Relaxed surfaces of Cu3B2O6 (P-1)

Miller indices refer to the conventional cell with roughly a = 3.2 Å, b = 6.0 Å, c = 12.0 Å, alpha = 99.8°, beta = 96.5°, gamma = 94.1°. A slab's termination, or an adsorbate's site, needn't be the most stable one. Unless it was free, the lattice is the bulk crystal's, which may come from another functional.

A (10-2) slab (32 B, 48 Cu and 96 O atoms), relaxed in r2SCAN+rVV10:
176
Lattice="6.0188 0 0 1.6715 25.7034 0 0 0 23.4422" pbc="T T F"
O 0.193 1.517 7.109
O 1.541 9.713 7.108
O 5.861 11.996 7.105
O 4.039 14.369 7.109
O 5.386 22.564 7.108
O 3.687 24.847 7.105
B 6.419 8.998 7.235
O 5.208 9.695 7.197
B 4.245 21.85 7.235
O 3.034 22.547 7.197
B 4.884 1.63 7.262
O 4.539 3.025 7.261
B 4.889 11.067 7.284
Cu 1.738 11.598 7.297
B 2.71 14.482 7.261
O 2.366 15.876 7.261
B 2.715 23.919 7.283
Cu 5.583 24.45 7.297
O 3.936 0.692 7.424
Cu 2.021 1.033 7.406
O 3.364 7.455 7.392
O 6.378 7.652 7.401
O 1.762 13.543 7.424
Cu 5.866 13.885 7.406
O 7.209 20.307 7.392
O 4.204 20.504 7.4
Cu 0.43 3.457 7.532
B 3.352 3.712 7.549
Cu 4.276 16.309 7.532
B 1.178 16.563 7.549
Cu 1.867 6.384 7.621
Cu 4.869 6.382 7.612
O 3.6 11.258 7.631
Cu 2.695 19.234 7.612
Cu 5.712 19.236 7.621
O 7.445 24.109 7.63
O 2.244 2.943 7.703
O 3.378 5.043 7.689
O 6.089 15.794 7.704
O 1.204 17.895 7.689
Cu 3.289 9.228 7.794
Cu 7.134 22.08 7.794
O 0.363 5.254 7.974
O 4.208 18.105 7.974
O 3.392 9.038 9.931
O 1.562 11.312 9.858
O 7.237 21.89 9.931
O 5.407 24.164 9.858
O 2.009 0.747 9.961
O 6.189 3.058 9.97
O 5.854 13.598 9.962
O 4.015 15.91 9.97
Cu 0.483 5.116 10.076
O 6.413 9.237 10.143
B 6.449 10.589 10.069
O 5.246 11.287 10.14
Cu 4.328 17.968 10.076
O 4.24 22.089 10.143
B 4.275 23.441 10.068
O 3.073 24.139 10.14
Cu 3.933 0.351 10.171
B 4.898 12.656 10.191
Cu 1.76 13.202 10.171
B 2.724 25.507 10.191
B 4.899 3.214 10.34
Cu 1.892 7.94 10.331
Cu 4.896 7.937 10.34
B 2.725 16.065 10.34
Cu 2.723 20.788 10.34
Cu 5.737 20.792 10.331
Cu 2.021 2.644 10.371
Cu 5.866 15.496 10.371
O 3.948 2.264 10.511
O 4.559 4.579 10.465
O 3.381 6.623 10.543
O 3.609 12.824 10.542
O 1.774 15.115 10.511
O 2.386 17.43 10.464
O 7.227 19.475 10.543
O 7.455 25.676 10.542
B 3.351 5.273 10.552
Cu 3.297 10.778 10.591
B 7.197 18.124 10.552
Cu 7.142 23.629 10.59
O 2.225 4.532 10.73
O 6.07 17.384 10.73
O 6.412 6.842 10.777
O 4.238 19.694 10.776
O 3.406 10.523 12.666
O 1.574 12.833 12.712
O 7.251 23.374 12.666
O 5.419 25.684 12.712
O 2.025 2.25 12.931
O 6.209 4.541 12.9
Cu 0.502 6.587 12.852
O 6.437 10.742 12.9
B 6.466 12.092 12.89
O 5.87 15.101 12.931
O 4.035 17.393 12.9
Cu 4.347 19.439 12.852
O 4.263 23.593 12.9
B 4.293 24.944 12.89
O 5.259 12.786 12.978
O 3.085 25.638 12.978
B 1.074 1.3 13.102
Cu 3.952 1.869 13.071
Cu 1.907 9.425 13.111
Cu 4.922 9.428 13.102
B 4.919 14.151 13.102
Cu 1.779 14.721 13.071
Cu 2.748 22.28 13.102
Cu 5.752 22.276 13.111
Cu 2.039 4.162 13.272
B 4.92 4.709 13.251
O 4.572 6.078 13.302
O 3.405 8.128 13.299
Cu 5.885 17.014 13.272
B 2.747 17.561 13.251
O 2.398 18.93 13.302
O 7.25 20.979 13.299
B 3.369 6.776 13.374
Cu 3.316 12.249 13.366
B 7.214 19.628 13.374
Cu 7.161 25.101 13.366
O 5.803 1.455 13.472
O 3.964 3.767 13.481
O 6.426 8.327 13.511
O 3.629 14.307 13.472
O 1.79 16.618 13.481
O 4.252 21.178 13.511
O 2.237 6.053 13.584
O 6.082 18.905 13.584
O 3.436 12.111 15.468
O 7.281 24.963 15.468
Cu 6.529 8.137 15.648
Cu 4.356 20.988 15.648
O 3.729 1.571 15.739
O 1.555 14.422 15.739
O 6.218 6.107 15.812
Cu 1.932 10.981 15.821
Cu 4.949 10.983 15.831
O 6.44 12.322 15.753
O 4.045 18.959 15.812
Cu 2.776 23.834 15.831
Cu 5.777 23.832 15.821
O 4.267 25.173 15.753
B 2.621 0.802 15.893
Cu 5.542 1.056 15.911
B 6.466 13.653 15.893
Cu 3.369 13.908 15.911
Cu 3.952 3.48 16.036
O 2.037 3.822 16.018
O 3.44 9.713 16.042
Cu 1.779 16.332 16.036
O 5.882 16.673 16.018
O 7.285 22.565 16.042
Cu 2.061 5.766 16.145
O 6.454 9.91 16.051
Cu 5.906 18.618 16.145
O 4.281 22.761 16.051
O 1.434 1.489 16.181
B 1.089 2.883 16.181
B 4.929 6.297 16.159
O 4.61 7.67 16.246
B 3.399 8.367 16.207
O 5.279 14.34 16.181
B 4.934 15.735 16.181
B 2.755 19.149 16.159
O 2.436 20.522 16.245
B 7.245 21.218 16.207
O 5.779 2.996 16.333
O 3.957 5.369 16.337
O 2.258 7.652 16.335
O 3.606 15.848 16.333
O 1.784 18.221 16.337
O 6.104 20.504 16.335

A (10-2) slab with B2CuO6 beyond the crystal's formula (32 B, 46 Cu and 96 O atoms, net moment 1.8 μB), relaxed in r2SCAN+rVV10:
174
Lattice="6.0188 0 0 1.6715 25.7034 0 0 0 23.4422" pbc="T T F"
O 0.196 1.485 7.148
O 5.388 22.494 7.122
O 5.233 9.741 7.247
O 1.547 9.769 7.2
O 5.869 12.071 7.182
B 4.242 21.785 7.212
O 3.033 22.482 7.176
O 3.682 24.792 7.151
B 4.885 1.596 7.286
O 4.545 2.994 7.285
O 3.379 7.465 7.335
B 6.437 9.038 7.287
B 4.909 11.138 7.33
O 4.013 14.033 7.315
O 7.209 20.203 7.267
B 2.711 23.853 7.298
Cu 5.582 24.389 7.321
O 3.938 0.65 7.433
Cu 2.024 0.997 7.422
O 6.394 7.68 7.416
Cu 1.747 11.713 7.364
B 2.8 14.558 7.409
O 2.484 15.912 7.386
O 4.195 20.431 7.351
Cu 0.435 3.444 7.536
B 3.356 3.698 7.536
O 1.72 13.65 7.54
Cu 5.857 14.037 7.465
O 3.386 5.034 7.648
Cu 1.881 6.395 7.591
Cu 4.884 6.391 7.582
O 3.595 11.242 7.639
O 2.248 2.926 7.687
Cu 3.323 9.259 7.694
B 1.271 16.493 7.674
Cu 2.705 19.179 7.696
Cu 5.708 19.153 7.695
O 7.438 24.022 7.651
Cu 7.148 21.96 7.81
O 0.376 5.257 7.949
O 6.125 15.831 7.879
O 1.248 17.882 7.855
O 4.189 18.19 8.231
O 3.379 9.014 9.887
O 1.534 11.294 9.939
O 7.243 21.865 9.895
O 5.408 24.144 9.882
O 2.015 0.728 9.975
O 6.19 3.045 9.967
O 5.839 13.569 10.026
Cu 0.479 5.11 10.074
B 6.426 10.568 10.112
O 4.02 15.905 10.14
Cu 4.295 17.913 10.138
B 4.278 23.418 10.089
Cu 3.936 0.336 10.185
O 6.395 9.213 10.177
O 5.223 11.258 10.173
B 4.882 12.644 10.222
Cu 1.743 13.208 10.164
Cu 5.871 15.5 10.232
O 4.243 22.067 10.153
O 3.077 24.119 10.171
B 2.73 25.491 10.205
B 4.899 3.201 10.329
Cu 1.88 7.93 10.316
Cu 4.884 7.923 10.319
Cu 2.734 20.766 10.346
Cu 5.737 20.763 10.337
Cu 2.022 2.631 10.366
O 4.557 4.568 10.438
B 2.714 16.038 10.367
O 3.949 2.252 10.511
B 3.348 5.262 10.528
O 3.374 6.611 10.514
Cu 3.301 10.776 10.484
O 1.746 15.107 10.468
O 2.377 17.424 10.5
B 1.179 18.125 10.505
O 7.238 19.483 10.506
O 7.457 25.658 10.538
O 3.581 12.778 10.551
O 6.066 17.4 10.648
Cu 7.154 23.611 10.556
O 2.223 4.521 10.711
O 6.404 6.83 10.779
O 4.241 19.676 10.798
O 3.403 10.54 12.645
O 7.259 23.387 12.663
O 5.421 25.696 12.731
O 1.579 12.817 12.794
O 2.024 2.261 12.931
O 6.206 4.558 12.904
Cu 0.491 6.606 12.886
O 6.425 10.734 12.936
B 6.465 12.092 12.937
O 5.268 12.793 12.942
O 4.064 17.439 12.891
O 4.27 23.606 12.928
B 4.296 24.955 12.914
O 5.898 15.11 12.974
Cu 4.343 19.441 12.958
O 3.087 25.649 13.004
B 1.074 1.312 13.113
Cu 3.951 1.882 13.077
Cu 1.907 9.453 13.105
Cu 4.911 9.45 13.097
B 4.93 14.179 13.075
Cu 2.76 22.293 13.123
Cu 5.764 22.286 13.126
B 4.915 4.726 13.237
Cu 1.774 14.716 13.21
B 2.762 17.573 13.22
Cu 2.037 4.178 13.257
O 4.567 6.098 13.271
O 3.402 8.149 13.29
Cu 3.35 12.303 13.304
O 3.625 14.311 13.303
Cu 5.901 17.008 13.278
O 2.421 18.958 13.269
B 7.237 19.649 13.33
O 7.268 21.004 13.265
B 3.366 6.799 13.353
O 1.805 16.647 13.416
Cu 7.165 25.106 13.368
O 5.801 1.468 13.476
O 3.958 3.785 13.467
O 6.42 8.351 13.547
O 6.11 18.922 13.504
O 2.236 6.072 13.561
O 4.266 21.202 13.556
O 3.456 12.026 15.211
O 7.268 24.96 15.493
Cu 6.515 8.257 15.633
O 6.396 12.335 15.587
O 1.519 14.386 15.564
Cu 4.939 11.037 15.746
Cu 1.936 11.063 15.748
Cu 4.321 20.957 15.749
O 3.725 1.587 15.755
O 6.225 6.195 15.791
B 6.373 13.724 15.768
O 4.049 18.975 15.804
O 4.258 25.183 15.794
B 2.617 0.816 15.906
Cu 5.538 1.069 15.906
O 5.925 16.567 15.902
Cu 2.761 23.825 15.86
Cu 5.763 23.822 15.852
Cu 3.949 3.517 16.02
O 2.035 3.863 16.009
B 4.844 15.658 16.033
Cu 1.787 16.18 15.977
O 7.27 22.537 16.026
Cu 2.062 5.827 16.122
B 4.933 6.363 16.144
O 3.449 9.786 16.092
O 5.16 14.305 16.056
O 3.631 16.183 16.128
Cu 5.898 18.504 16.078
B 2.735 19.079 16.113
O 4.266 22.751 16.108
O 1.428 1.519 16.157
B 1.088 2.917 16.156
B 3.403 8.431 16.23
O 6.454 10.013 16.175
O 6.097 20.448 16.242
O 2.412 20.475 16.195
B 7.226 21.179 16.155
O 5.776 3.028 16.294
O 3.963 5.425 16.292
O 2.256 7.722 16.321
O 4.612 7.734 16.266
O 1.775 18.145 16.26

A (10-2) slab with Cu3O2 beyond the crystal's formula (30 B, 48 Cu and 92 O atoms, net moment 1.5 μB), relaxed in r2SCAN+rVV10:
170
Lattice="6.0188 0 0 1.6715 25.7034 0 0 0 23.4422" pbc="T T F"
O 0.147 1.519 7.136
O 5.317 22.526 7.137
O 3.631 24.825 7.135
O 1.536 9.714 7.158
O 5.934 12.112 7.242
B 4.176 21.802 7.243
O 2.972 22.514 7.198
B 4.836 1.63 7.274
O 4.499 3.03 7.285
B 6.392 9.048 7.318
O 5.21 9.81 7.337
B 2.658 23.89 7.29
Cu 5.524 24.425 7.308
O 3.886 0.687 7.411
Cu 1.974 1.028 7.408
O 3.339 7.496 7.391
B 4.917 11.199 7.369
Cu 1.734 11.631 7.425
Cu 5.955 13.937 7.42
O 2.313 15.773 7.447
O 7.122 20.255 7.362
O 4.124 20.455 7.392
Cu 0.388 3.471 7.537
B 3.309 3.728 7.54
O 6.315 7.699 7.451
O 5.96 15.763 7.529
B 1.162 16.479 7.519
Cu 1.827 6.427 7.622
Cu 4.828 6.404 7.621
O 3.615 11.453 7.585
Cu 4.101 16.196 7.554
Cu 2.597 19.158 7.586
Cu 5.629 19.153 7.566
O 7.383 24.076 7.616
O 2.201 2.957 7.678
O 3.337 5.065 7.666
O 7.125 17.845 7.651
Cu 3.288 9.284 7.783
Cu 7.07 22.03 7.764
O 4.111 18.048 7.941
O 6.348 5.279 7.967
O 1.576 11.318 9.878
O 7.23 21.879 9.901
O 5.396 24.157 9.873
O 2.004 0.741 9.971
O 6.188 3.06 9.971
O 3.398 9.053 9.959
O 4.031 15.887 9.972
Cu 4.339 17.94 10.017
Cu 0.48 5.123 10.083
B 6.46 10.594 10.098
O 5.872 13.59 10.055
O 4.231 22.078 10.138
B 4.265 23.43 10.071
O 3.063 24.131 10.141
Cu 3.926 0.346 10.174
O 6.429 9.244 10.181
O 5.255 11.284 10.165
B 4.909 12.653 10.246
Cu 1.772 13.205 10.227
B 2.718 25.502 10.193
B 4.896 3.213 10.333
Cu 1.902 7.945 10.349
B 2.729 16.046 10.301
Cu 2.718 20.771 10.3
Cu 5.734 20.775 10.298
Cu 2.018 2.644 10.366
Cu 4.904 7.948 10.357
Cu 5.876 15.488 10.394
O 2.382 17.414 10.385
O 3.944 2.263 10.503
O 4.557 4.579 10.453
B 3.351 5.276 10.543
O 3.387 6.626 10.538
B 1.182 18.109 10.497
O 7.23 19.463 10.497
O 7.447 25.669 10.536
O 3.618 12.814 10.591
O 1.786 15.106 10.554
Cu 7.139 23.618 10.564
O 2.224 4.536 10.716
Cu 3.303 10.777 10.655
O 6.071 17.381 10.713
O 4.236 19.671 10.725
O 6.416 6.847 10.788
O 3.409 10.546 12.717
O 1.573 12.835 12.729
O 7.247 23.37 12.654
O 5.42 25.681 12.726
Cu 4.341 19.439 12.787
O 2.029 2.25 12.939
O 6.216 4.547 12.906
Cu 0.505 6.599 12.878
O 6.433 10.754 12.945
B 6.462 12.107 12.946
O 5.859 15.111 12.888
O 4.027 17.402 12.851
O 4.258 23.59 12.904
B 4.293 24.94 12.899
Cu 1.768 14.728 13.049
O 3.088 25.637 12.989
B 1.077 1.3 13.109
Cu 3.955 1.869 13.076
Cu 1.91 9.442 13.144
Cu 4.926 9.446 13.142
O 5.263 12.803 13.058
B 4.915 14.171 13.141
Cu 2.741 22.268 13.085
Cu 5.742 22.271 13.093
B 4.927 4.715 13.249
Cu 5.873 17.012 13.215
B 2.735 17.563 13.196
Cu 2.047 4.167 13.268
O 4.582 6.086 13.301
O 3.413 8.138 13.304
O 2.39 18.933 13.277
B 7.203 19.622 13.344
O 7.234 20.973 13.262
B 3.379 6.787 13.371
Cu 3.306 12.277 13.425
O 1.772 16.626 13.387
Cu 7.164 25.094 13.36
O 5.804 1.453 13.472
O 3.969 3.772 13.472
O 6.433 8.338 13.541
O 3.613 14.33 13.47
O 4.246 21.163 13.484
O 2.248 6.06 13.569
O 6.068 18.899 13.564
O 3.534 12.168 15.502
O 7.315 24.938 15.475
Cu 0.574 8.187 15.679
Cu 4.356 20.932 15.659
O 3.771 1.557 15.764
O 6.28 6.141 15.826
O 6.538 12.372 15.791
Cu 2.816 23.812 15.821
Cu 5.817 23.789 15.82
O 4.307 25.152 15.776
B 2.663 0.785 15.902
Cu 5.585 1.042 15.905
Cu 2.016 11.064 15.876
Cu 5.047 11.058 15.857
B 6.482 13.738 15.924
Cu 3.543 14.02 15.888
O 1.684 14.454 15.914
O 4.029 18.763 15.858
Cu 3.999 3.485 16.035
O 2.086 3.826 16.032
O 5.332 14.444 15.996
Cu 1.69 16.279 16.022
Cu 5.911 18.586 16.017
O 7.348 22.517 15.991
Cu 2.121 5.791 16.134
O 3.521 9.762 16.051
O 6.541 9.961 16.081
B 2.727 19.018 16.073
O 2.435 20.406 16.105
B 7.271 21.169 16.124
O 4.306 22.72 16.051
O 1.474 1.483 16.157
B 1.137 2.883 16.168
B 4.986 6.327 16.152
O 4.672 7.702 16.244
B 3.469 8.414 16.199
O 1.711 18.104 16.2
O 5.825 2.994 16.306
O 4.013 5.392 16.308
O 2.328 7.691 16.305
O 6.109 20.503 16.285

A (10-2) slab with Cu4O12 beyond the crystal's formula (24 B, 40 Cu and 84 O atoms, net moment 5.2 μB), relaxed in r2SCAN+rVV10:
148
Lattice="6.0188 0 0 1.6715 25.7034 0 0 0 26.2741" pbc="T T F"
O 3.257 8.647 7.342
O 6.261 8.691 7.389
O 3.398 20.964 7.751
O 4.226 20.096 7.923
Cu 1.755 7.759 7.952
Cu 4.753 7.753 7.964
O 6.279 6.783 8.462
O 3.235 6.753 8.667
O 5.836 14.949 9.938
O 1.952 2.149 9.976
O 5.185 12.634 10.019
O 1.51 12.656 9.956
O 4.008 17.331 9.993
O 2.985 25.535 10.023
O 5.331 25.558 9.965
B 0.992 1.213 10.126
B 3.258 6.733 10.137
B 6.396 11.932 10.076
B 4.871 14.017 10.093
Cu 1.705 14.559 10.126
B 2.678 17.446 10.116
O 2.337 18.843 10.124
B 4.194 24.836 10.067
Cu 3.847 1.754 10.158
O 6.123 4.441 10.163
O 3.316 10.4 10.198
O 1.727 16.505 10.239
Cu 5.838 16.849 10.249
O 7.166 23.281 10.159
O 4.157 23.485 10.21
Cu 1.959 4.068 10.302
B 4.804 4.624 10.339
O 6.352 10.586 10.261
O 3.843 3.674 10.402
Cu 6.378 6.43 10.371
O 3.57 14.196 10.399
Cu 4.246 19.284 10.372
B 7.166 19.535 10.381
Cu 2.656 22.208 10.411
Cu 5.671 22.212 10.426
O 5.712 1.368 10.464
O 4.486 5.984 10.543
Cu 1.839 9.324 10.459
Cu 4.812 9.322 10.464
Cu 3.283 12.186 10.511
O 6.058 18.768 10.533
O 7.189 20.872 10.498
Cu 7.095 25.058 10.555
O 2.158 5.964 10.696
O 3.311 8.07 10.744
O 4.172 21.092 10.809
O 6.35 8.245 10.9
O 3.716 1.479 12.746
O 3.374 12.022 12.681
O 1.532 14.324 12.677
O 7.219 24.883 12.696
O 5.823 16.608 12.819
O 3.999 18.914 12.825
B 2.587 0.744 12.907
O 2.005 3.755 12.933
O 6.188 6.07 12.861
O 6.39 12.24 12.92
B 6.423 13.594 12.901
O 5.215 14.292 12.931
Cu 4.303 20.96 12.931
O 4.223 25.096 12.94
O 1.381 1.441 12.976
Cu 6.487 8.106 12.988
B 1.05 2.812 13.088
Cu 3.923 3.375 13.052
Cu 1.877 10.939 13.137
Cu 4.886 10.939 13.137
B 4.883 15.658 13.06
Cu 1.711 16.197 13.097
Cu 2.712 23.791 13.137
Cu 5.722 23.791 13.137
Cu 2.042 5.681 13.177
B 4.889 6.22 13.214
Cu 5.849 18.503 13.223
B 2.704 19.066 13.187
Cu 5.469 0.918 13.343
O 4.557 7.586 13.343
Cu 3.285 13.772 13.286
O 1.749 18.124 13.342
O 2.372 20.437 13.299
O 7.22 22.486 13.334
O 5.773 2.965 13.449
B 3.349 8.284 13.374
O 3.382 9.638 13.354
O 3.584 15.808 13.414
B 7.185 21.134 13.367
O 3.949 5.27 13.455
O 6.056 20.399 13.528
O 2.221 7.554 13.597
O 6.398 9.856 13.593
O 4.225 22.699 13.578
O 3.422 13.633 15.374
O 5.6 0.786 15.465
O 6.461 13.808 15.53
O 1.595 15.914 15.578
O 3.714 3.11 15.741
O 5.286 15.894 15.731
Cu 4.349 22.524 15.719
O 2.583 1.006 15.776
Cu 6.489 9.692 15.763
Cu 1.914 12.554 15.815
Cu 4.96 12.557 15.81
O 4.06 20.51 15.811
Cu 5.772 25.369 15.848
B 2.606 2.343 15.893
Cu 5.526 2.594 15.902
O 6.202 7.683 15.875
Cu 3.394 15.448 15.903
B 4.968 17.254 15.935
O 5.929 18.204 15.872
Cu 2.768 25.374 15.863
Cu 3.934 5.029 16.025
O 2.026 5.373 16.035
O 3.42 11.293 16.013
Cu 1.794 17.81 15.972
Cu 2.048 7.32 16.148
O 6.456 11.478 16.077
B 6.514 15.145 16.137
O 3.649 17.438 16.111
Cu 5.924 20.124 16.116
B 2.761 20.665 16.148
O 7.286 24.096 16.064
O 4.278 24.3 16.115
O 1.416 3.035 16.15
B 1.076 4.432 16.158
B 4.901 7.861 16.181
B 3.376 9.947 16.198
B 7.25 22.746 16.207
O 5.764 4.547 16.281
O 3.936 6.929 16.336
O 2.244 9.222 16.318
O 4.587 9.244 16.255
O 1.801 19.729 16.298
O 2.44 22.046 16.251
O 6.113 22.024 16.309
O 6.537 15.125 17.607
O 3.493 15.095 17.812
Cu 1.998 14.119 18.322
Cu 5.019 14.125 18.31
O 5.546 1.782 18.351
O 0.355 0.914 18.523
O 3.511 13.187 18.885
O 6.515 13.232 18.932
